Relaxed crystal structures

K3SbSe4 (I-43m), relaxed in r2SCAN+rVV10:
{"group": "I-43m", "cell": {"a": 7.924}, "sites": [["K", "6b", 0, 0.5, 0.5], ["Sb", "2a", 0, 0, 0], ["Se", "8c", 0.1826, 0.1826, 0.1826]]}

KNaSe (Pnma), relaxed in r2SCAN+rVV10:
{"group": "Pnma", "cell": {"a": 8.007, "b": 4.787, "c": 8.574}, "sites": [["K", "4c", 0.0108, 0.25, 0.6868], ["Na", "4c", 0.147, 0.25, 0.0761], ["Se", "4c", 0.28, 0.25, 0.3961]]}

CsK3Se2 (Pn-3m), relaxed in r2SCAN+rVV10:
{"group": "Pn-3m", "origin": 1, "cell": {"a": 7.869}, "sites": [["Cs", "2a", 0, 0, 0], ["K", "6d", 0, 0.5, 0.5], ["Se", "4b", 0.25, 0.25, 0.25]]}

K2MoSe4 (Pnma), relaxed in r2SCAN+rVV10:
{"group": "Pnma", "cell": {"a": 9.687, "b": 7.061, "c": 12.46}, "sites": [["K", "4c", 0.6606, 0.25, 0.3828], ["K", "4c", 0.949, 0.25, 0.6544], ["Mo", "4c", 0.2503, 0.25, 0.4337], ["Se", "4c", 0.0172, 0.25, 0.386], ["Se", "4c", 0.2799, 0.25, 0.618], ["Se", "8d", 0.3589, 0.9889, 0.3625]]}

K2Se5 (Cmcm), relaxed in r2SCAN+rVV10:
{"group": "Cmcm", "cell": {"a": 8.205, "b": 10.893, "c": 8.782}, "sites": [["K", "4c", 0, 0.7907, 0.25], ["K", "4c", 0, 0.4294, 0.25], ["Se", "4c", 0, 0.1123, 0.25], ["Se", "16h", 0.2337, 0.1047, 0.0363]]}

KBSe2 (C2/c), relaxed in r2SCAN+rVV10:
{"group": "C2/c", "cell": {"a": 7.095, "b": 11.136, "c": 5.528, "beta": 115.68}, "sites": [["K", "4e", 0, 0.365, 0.25], ["B", "4e", 0, 0.9978, 0.25], ["Se", "8f", 0.1657, 0.1015, 0.0968]]}

RbKSe (P-62m), relaxed in r2SCAN+rVV10:
{"group": "P-62m", "cell": {"a": 8.679, "c": 4.977}, "sites": [["Rb", "3f", 0.2562, 0, 0], ["K", "3g", 0.5827, 0, 0.5], ["Se", "1b", 0, 0, 0.5], ["Se", "2c", "1/3", "2/3", 0]]}

Rb5K7Se6 (Amm2), relaxed in r2SCAN+rVV10:
{"group": "Amm2", "cell": {"a": 9.923, "b": 15.029, "c": 8.587}, "sites": [["K", "2a", 0, 0, 0.256], ["Rb", "2b", 0.5, 0, 0.2625], ["Rb", "4d", 0, 0.1298, 0.8732], ["Rb", "4e", 0.5, 0.1264, 0.8773], ["K", "4c", 0.2463, 0, 0.5818], ["K", "8f", 0.2505, 0.2932, 0.7137], ["Se", "4c", 0.246, 0, 0.0092], ["Se", "4d", 0, 0.3377, 0.9934], ["Se", "4e", 0.5, 0.3321, 0.0041]]}
